Relaxed structures from a DFT study of Al(CH3)2BrCl adsorbed on Al-terminated γ-TiAl(110)

They can include metastable forms and reference structures, such as a clean host or a free molecule. Learned potentials proposed many of the starting structures, and made any amorphous part.

A slab (Al49BrC2ClH6Ti36), relaxed in rev-vdW-DF2 with the first 48 atoms held:
95
Lattice="12.1905 0 0 -4.0635 11.2331 0 0 0 27.5" pbc="T T F"
Al 0 1.404 6
Al 4.064 1.404 6
Al 8.127 1.404 6
Al 0 4.212 6
Al 4.064 4.212 6
Al 8.127 4.212 6
Al 0 7.021 6
Al 4.064 7.021 6
Al 8.127 7.021 6
Al 0 9.829 6
Al 4.064 9.829 6
Al 8.127 9.829 6
Ti 2.032 0 7.404
Ti 6.095 0 7.404
Ti 10.159 0 7.404
Ti 2.032 2.808 7.404
Ti 6.095 2.808 7.404
Ti 10.159 2.808 7.404
Ti -2.032 5.617 7.404
Ti 2.032 5.617 7.404
Ti 6.095 5.617 7.404
Ti -2.032 8.425 7.404
Ti 2.032 8.425 7.404
Ti 6.095 8.425 7.404
Al 0 1.404 8.808
Al 4.064 1.404 8.808
Al 8.127 1.404 8.808
Al 0 4.212 8.808
Al 4.064 4.212 8.808
Al 8.127 4.212 8.808
Al 0 7.021 8.808
Al 4.064 7.021 8.808
Al 8.127 7.021 8.808
Al 0 9.829 8.808
Al 4.064 9.829 8.808
Al 8.127 9.829 8.808
Ti 2.032 0 10.212
Ti 6.095 0 10.212
Ti 10.159 0 10.212
Ti 2.032 2.808 10.212
Ti 6.095 2.808 10.212
Ti 10.159 2.808 10.212
Ti -2.032 5.617 10.212
Ti 2.032 5.617 10.212
Ti 6.095 5.617 10.212
Ti -2.032 8.425 10.212
Ti 2.032 8.425 10.212
Ti 6.095 8.425 10.212
Al -0.001 1.402 11.627
Al 4.056 1.408 11.645
Al 8.137 1.411 11.648
Al 0.002 4.214 11.628
Al 4.055 4.207 11.644
Al 8.135 4.205 11.648
Al 0.003 7.033 11.623
Al 4.061 7.017 11.637
Al 8.127 7.007 11.638
Al 0 9.839 11.637
Al 4.068 9.838 11.64
Al 8.123 9.816 11.623
Ti 1.995 -0.001 13.04
Ti -1.994 5.61 13.048
Ti 2.005 5.622 13.039
Ti -2.034 8.422 13.031
Ti 2.041 8.442 13.043
Ti 6.087 8.411 13.042
Ti 6.098 0.019 13.067
Ti 10.194 0.004 13.052
Ti 1.982 2.808 13.053
Ti 6.088 2.807 13.082
Ti 10.231 2.808 13.078
Ti 6.087 5.598 13.065
Al 0.003 7.057 14.342
Al 8.123 9.791 14.342
Al 4.012 1.406 14.382
Al 8.166 1.412 14.378
Al 4.013 4.207 14.383
Al 8.162 4.208 14.374
Al 4.047 7.014 14.369
Al 8.138 7.001 14.363
Al -0.016 9.844 14.361
Al 4.079 9.839 14.37
Al 0.005 1.382 14.542
Al 0.01 4.238 14.535
H 9.312 2.782 16.803
Cl 0.207 1.029 16.928
Br 0.218 4.636 17.092
C 9.507 2.667 17.882
H 9.035 1.725 18.207
Al -0.759 2.669 18.234
H 8.995 3.493 18.402
H 1.2 2.572 19.902
C 0.103 2.555 19.982
H -0.178 1.626 20.502
H -0.196 3.395 20.63

A slab (Al49BrC2ClH6Ti36), relaxed in rev-vdW-DF2 with the first 48 atoms held:
95
Lattice="12.1905 0 0 -4.0635 11.2331 0 0 0 27.5" pbc="T T F"
Al 0 1.404 6
Al 4.064 1.404 6
Al 8.127 1.404 6
Al 0 4.212 6
Al 4.064 4.212 6
Al 8.127 4.212 6
Al 0 7.021 6
Al 4.064 7.021 6
Al 8.127 7.021 6
Al 0 9.829 6
Al 4.064 9.829 6
Al 8.127 9.829 6
Ti 2.032 0 7.404
Ti 6.095 0 7.404
Ti 10.159 0 7.404
Ti 2.032 2.808 7.404
Ti 6.095 2.808 7.404
Ti 10.159 2.808 7.404
Ti -2.032 5.617 7.404
Ti 2.032 5.617 7.404
Ti 6.095 5.617 7.404
Ti -2.032 8.425 7.404
Ti 2.032 8.425 7.404
Ti 6.095 8.425 7.404
Al 0 1.404 8.808
Al 4.064 1.404 8.808
Al 8.127 1.404 8.808
Al 0 4.212 8.808
Al 4.064 4.212 8.808
Al 8.127 4.212 8.808
Al 0 7.021 8.808
Al 4.064 7.021 8.808
Al 8.127 7.021 8.808
Al 0 9.829 8.808
Al 4.064 9.829 8.808
Al 8.127 9.829 8.808
Ti 2.032 0 10.212
Ti 6.095 0 10.212
Ti 10.159 0 10.212
Ti 2.032 2.808 10.212
Ti 6.095 2.808 10.212
Ti 10.159 2.808 10.212
Ti -2.032 5.617 10.212
Ti 2.032 5.617 10.212
Ti 6.095 5.617 10.212
Ti -2.032 8.425 10.212
Ti 2.032 8.425 10.212
Ti 6.095 8.425 10.212
Al 0 1.404 11.633
Al 4.067 1.414 11.634
Al 8.123 1.396 11.634
Al -0.003 4.21 11.629
Al 4.065 4.229 11.648
Al 8.128 4.208 11.628
Al -0.007 7.022 11.635
Al 8.134 7.022 11.635
Al 0.001 9.832 11.629
Al 4.062 9.813 11.646
Al 8.129 9.831 11.629
Al 4.064 7.019 11.659
Ti 2.04 0.015 13.025
Ti 2.034 2.825 13.046
Ti 6.098 2.819 13.048
Ti 10.154 2.794 13.032
Ti 10.156 5.616 13.032
Ti -2.032 8.427 13.037
Ti 2.029 11.225 13.046
Ti 6.091 11.218 13.045
Ti 1.979 5.632 13.083
Ti 6.149 5.631 13.084
Ti 1.988 8.41 13.079
Ti 6.141 8.41 13.08
Al 0.002 1.401 14.357
Al 4.063 1.415 14.364
Al 8.126 1.392 14.363
Al -0.026 4.195 14.357
Al 4.066 4.235 14.372
Al 8.15 4.193 14.357
Al 4.064 7.019 14.393
Al -0.018 9.845 14.354
Al 4.06 9.809 14.373
Al 8.149 9.848 14.351
Al -0.085 7.027 14.548
Al 8.213 7.029 14.555
H -2.071 10.01 16.705
Cl 8.256 6.863 16.96
Br -0.137 6.866 17.124
C -2.2 9.767 17.772
Al -2.193 7.844 18.134
H -3.148 10.224 18.102
H -1.386 10.268 18.323
H 9.915 5.921 19.848
C -2.287 7.02 19.902
H 8.98 7.317 20.425
H -1.438 7.33 20.531

A slab (Al49BrC2ClH6Ti36), relaxed in rev-vdW-DF2 with the first 48 atoms held:
95
Lattice="12.1905 0 0 -4.0635 11.2331 0 0 0 27.5" pbc="T T F"
Al 0 1.404 6
Al 4.064 1.404 6
Al 8.127 1.404 6
Al 0 4.212 6
Al 4.064 4.212 6
Al 8.127 4.212 6
Al 0 7.021 6
Al 4.064 7.021 6
Al 8.127 7.021 6
Al 0 9.829 6
Al 4.064 9.829 6
Al 8.127 9.829 6
Ti 2.032 0 7.404
Ti 6.095 0 7.404
Ti 10.159 0 7.404
Ti 2.032 2.808 7.404
Ti 6.095 2.808 7.404
Ti 10.159 2.808 7.404
Ti -2.032 5.617 7.404
Ti 2.032 5.617 7.404
Ti 6.095 5.617 7.404
Ti -2.032 8.425 7.404
Ti 2.032 8.425 7.404
Ti 6.095 8.425 7.404
Al 0 1.404 8.808
Al 4.064 1.404 8.808
Al 8.127 1.404 8.808
Al 0 4.212 8.808
Al 4.064 4.212 8.808
Al 8.127 4.212 8.808
Al 0 7.021 8.808
Al 4.064 7.021 8.808
Al 8.127 7.021 8.808
Al 0 9.829 8.808
Al 4.064 9.829 8.808
Al 8.127 9.829 8.808
Ti 2.032 0 10.212
Ti 6.095 0 10.212
Ti 10.159 0 10.212
Ti 2.032 2.808 10.212
Ti 6.095 2.808 10.212
Ti 10.159 2.808 10.212
Ti -2.032 5.617 10.212
Ti 2.032 5.617 10.212
Ti 6.095 5.617 10.212
Ti -2.032 8.425 10.212
Ti 2.032 8.425 10.212
Ti 6.095 8.425 10.212
Al -0.004 1.394 11.634
Al 4.064 1.404 11.633
Al 8.131 1.412 11.634
Al -0.001 4.21 11.629
Al 4.062 4.211 11.629
Al 8.129 4.228 11.646
Al 0.007 7.019 11.634
Al 4.056 7.019 11.635
Al 0.003 9.832 11.628
Al 4.063 9.833 11.629
Al 8.126 9.812 11.648
Al 8.127 7.022 11.659
Ti 6.101 0.014 13.032
Ti 2.025 2.794 13.025
Ti 6.1 2.824 13.045
Ti 10.161 2.816 13.046
Ti 2.029 5.614 13.037
Ti 2.03 8.425 13.032
Ti -2.034 11.217 13.045
Ti 6.092 11.222 13.049
Ti -1.986 5.631 13.08
Ti 6.051 5.632 13.079
Ti -1.977 8.409 13.082
Ti 6.043 8.41 13.084
Al 0.001 1.393 14.364
Al 4.062 1.408 14.357
Al 8.128 1.416 14.364
Al 0.018 4.194 14.353
Al 4.042 4.195 14.352
Al 8.13 4.233 14.373
Al 8.129 7.022 14.393
Al 0.026 9.849 14.355
Al 4.04 9.845 14.359
Al 8.126 9.807 14.371
Al 3.978 7.013 14.547
Al 0.085 7.014 14.554
H 1.984 4.033 16.712
Cl 0.127 7.178 16.959
Br 3.927 7.18 17.123
C 1.865 4.28 17.779
H 0.921 3.824 18.122
Al 1.872 6.205 18.134
H 2.685 3.784 18.324
H 1.789 8.133 19.843
C 1.777 7.034 19.9
H 0.854 6.739 20.425
H 2.626 6.725 20.53

A slab (Al49BrC2ClH6Ti36), relaxed in rev-vdW-DF2 with the first 48 atoms held:
95
Lattice="12.1905 0 0 -4.0635 11.2331 0 0 0 27.5" pbc="T T F"
Al 0 1.404 6
Al 4.064 1.404 6
Al 8.127 1.404 6
Al 0 4.212 6
Al 4.064 4.212 6
Al 8.127 4.212 6
Al 0 7.021 6
Al 4.064 7.021 6
Al 8.127 7.021 6
Al 0 9.829 6
Al 4.064 9.829 6
Al 8.127 9.829 6
Ti 2.032 0 7.404
Ti 6.095 0 7.404
Ti 10.159 0 7.404
Ti 2.032 2.808 7.404
Ti 6.095 2.808 7.404
Ti 10.159 2.808 7.404
Ti -2.032 5.617 7.404
Ti 2.032 5.617 7.404
Ti 6.095 5.617 7.404
Ti -2.032 8.425 7.404
Ti 2.032 8.425 7.404
Ti 6.095 8.425 7.404
Al 0 1.404 8.808
Al 4.064 1.404 8.808
Al 8.127 1.404 8.808
Al 0 4.212 8.808
Al 4.064 4.212 8.808
Al 8.127 4.212 8.808
Al 0 7.021 8.808
Al 4.064 7.021 8.808
Al 8.127 7.021 8.808
Al 0 9.829 8.808
Al 4.064 9.829 8.808
Al 8.127 9.829 8.808
Ti 2.032 0 10.212
Ti 6.095 0 10.212
Ti 10.159 0 10.212
Ti 2.032 2.808 10.212
Ti 6.095 2.808 10.212
Ti 10.159 2.808 10.212
Ti -2.032 5.617 10.212
Ti 2.032 5.617 10.212
Ti 6.095 5.617 10.212
Ti -2.032 8.425 10.212
Ti 2.032 8.425 10.212
Ti 6.095 8.425 10.212
Al -0.004 1.396 11.64
Al 4.064 1.394 11.637
Al 8.132 1.417 11.622
Al 0.003 4.216 11.638
Al 4.061 4.201 11.623
Al 8.127 4.226 11.638
Al 0.008 7.025 11.645
Al 4.062 7.019 11.628
Al 8.119 7.028 11.648
Al 0.008 9.825 11.645
Al 4.064 9.831 11.627
Al 8.117 9.822 11.649
Ti 6.131 0.002 13.038
Ti 2.023 2.791 13.043
Ti 6.098 2.812 13.031
Ti 10.166 2.822 13.043
Ti 2.059 5.612 13.041
Ti 6.059 5.624 13.047
Ti -2.024 5.636 13.066
Ti -2.023 8.426 13.082
Ti 2.081 8.425 13.053
Ti 6.023 8.426 13.078
Ti -2.033 11.215 13.067
Ti 6.059 11.23 13.053
Al 8.13 1.443 14.342
Al 4.061 4.177 14.342
Al -0.015 1.394 14.37
Al 4.08 1.39 14.361
Al 0.016 4.219 14.369
Al 8.116 4.232 14.363
Al 0.051 7.026 14.383
Al 8.091 7.026 14.375
Al 0.052 9.827 14.382
Al 8.089 9.822 14.379
Al 4.055 6.996 14.535
Al 4.056 9.852 14.541
H 6.945 8.517 16.827
Cl 3.827 10.21 16.924
Br 3.877 6.602 17.095
C 6.737 8.634 17.904
Al 4.81 8.589 18.239
H 7.179 9.592 18.227
H 7.266 7.827 18.435
H 2.831 8.654 19.885
C 3.927 8.691 19.978
H 4.185 9.627 20.498
H 4.234 7.858 20.631

A slab (Al49BrC2ClH6Ti36), relaxed in rev-vdW-DF2 with the first 48 atoms held:
95
Lattice="12.1905 0 0 -4.0635 11.2331 0 0 0 27.5" pbc="T T F"
Al 0 1.404 6
Al 4.064 1.404 6
Al 8.127 1.404 6
Al 0 4.212 6
Al 4.064 4.212 6
Al 8.127 4.212 6
Al 0 7.021 6
Al 4.064 7.021 6
Al 8.127 7.021 6
Al 0 9.829 6
Al 4.064 9.829 6
Al 8.127 9.829 6
Ti 2.032 0 7.404
Ti 6.095 0 7.404
Ti 10.159 0 7.404
Ti 2.032 2.808 7.404
Ti 6.095 2.808 7.404
Ti 10.159 2.808 7.404
Ti -2.032 5.617 7.404
Ti 2.032 5.617 7.404
Ti 6.095 5.617 7.404
Ti -2.032 8.425 7.404
Ti 2.032 8.425 7.404
Ti 6.095 8.425 7.404
Al 0 1.404 8.808
Al 4.064 1.404 8.808
Al 8.127 1.404 8.808
Al 0 4.212 8.808
Al 4.064 4.212 8.808
Al 8.127 4.212 8.808
Al 0 7.021 8.808
Al 4.064 7.021 8.808
Al 8.127 7.021 8.808
Al 0 9.829 8.808
Al 4.064 9.829 8.808
Al 8.127 9.829 8.808
Ti 2.032 0 10.212
Ti 6.095 0 10.212
Ti 10.159 0 10.212
Ti 2.032 2.808 10.212
Ti 6.095 2.808 10.212
Ti 10.159 2.808 10.212
Ti -2.032 5.617 10.212
Ti 2.032 5.617 10.212
Ti 6.095 5.617 10.212
Ti -2.032 8.425 10.212
Ti 2.032 8.425 10.212
Ti 6.095 8.425 10.212
Al 0.001 1.406 11.629
Al 4.064 1.407 11.629
Al 8.125 1.388 11.646
Al 0 4.213 11.633
Al 4.067 4.222 11.634
Al 8.123 4.204 11.634
Al -0.003 7.018 11.629
Al 4.065 7.038 11.648
Al 8.128 7.016 11.628
Al -0.007 9.83 11.635
Al 8.134 9.83 11.634
Al 4.064 9.828 11.659
Ti 2.031 0.002 13.037
Ti 2.04 2.823 13.026
Ti 6.092 2.799 13.046
Ti 10.154 2.793 13.045
Ti 2.034 5.633 13.046
Ti 6.097 5.627 13.048
Ti 10.154 5.602 13.032
Ti -2.035 8.424 13.032
Ti 1.979 8.44 13.083
Ti 6.149 8.44 13.083
Ti 1.988 11.218 13.079
Ti 6.141 11.218 13.08
Al 0.022 1.423 14.351
Al 4.046 1.42 14.355
Al 8.124 1.384 14.373
Al 0.002 4.21 14.357
Al 4.063 4.223 14.364
Al 8.126 4.2 14.363
Al -0.026 7.003 14.357
Al 4.066 7.043 14.372
Al 8.15 7.001 14.356
Al 4.065 9.828 14.393
Al -0.086 9.835 14.548
Al 8.213 9.837 14.555
H 1.994 1.576 16.712
Cl 8.254 9.669 16.958
Br -0.138 9.666 17.123
C 1.87 1.333 17.78
H 0.926 1.793 18.116
Al -2.191 10.642 18.136
H 2.689 1.83 18.326
H -2.286 8.711 19.841
C -2.294 9.81 19.9
H -3.219 10.107 20.421
H -1.447 10.115 20.534
